Relaxed surfaces of Al2Se2Te (Cc)

Miller indices refer to the conventional cell with roughly a = 12.2 Å, b = 7.0 Å, c = 7.6 Å, beta = 121.5°. A slab's termination, or an adsorbate's site, needn't be the most stable one. Unless it was free, the lattice is the bulk crystal's, which may come from another functional.

A (11-2) slab (16 Al, 16 Se and 8 Te atoms), relaxed in r2SCAN with the first 17 atoms held:
40
Lattice="7.0255 0 0 -3.3922 12.152 0 0 0 26.5728" pbc="T T F"
Al 0.126 1.776 10.926
Te 0.294 6.333 11.141
Al 1.443 8.58 11.378
Te 4.816 1.256 11.762
Al 3.64 3.493 11.849
Se 3.754 8.266 12.074
Al -2.161 10.431 12.384
Se 1.35 3.045 12.605
Se 0.17 9.968 12.989
Se 4.721 4.849 13.584
Al 3.58 6.974 14.153
Te 3.748 11.531 14.368
Al 1.263 1.626 14.604
Te 1.244 6.454 14.989
Al 0.068 8.691 15.076
Se 3.574 1.312 15.301
Al 4.685 3.477 15.611
Te 5.228 0.373 7.228
Se 0.933 6.41 7.223
Te 4.548 8.606 7.735
Al 3.239 10.686 8.62
Al -0.16 7.89 8.692
Se 0.211 2.94 8.862
Al 4.882 2.148 9.066
Al 1.323 5.101 9.088
Se 1.058 9.895 9.488
Se 3.68 4.307 9.571
Se -2.308 11.75 10.332
Se -2.201 8.222 15.759
Se 0.021 2.947 16.215
Se 1.162 10.029 16.721
Al 3.507 0.042 17.447
Te 3.606 4.599 17.583
Al -0.295 1.236 17.892
Al 4.742 6.903 17.901
Al 1.395 8.065 18.164
Te -2.117 11.572 18.496
Se -0.193 6.633 18.934
Se 4.783 1.104 19.076
Se 3.353 8.133 19.343
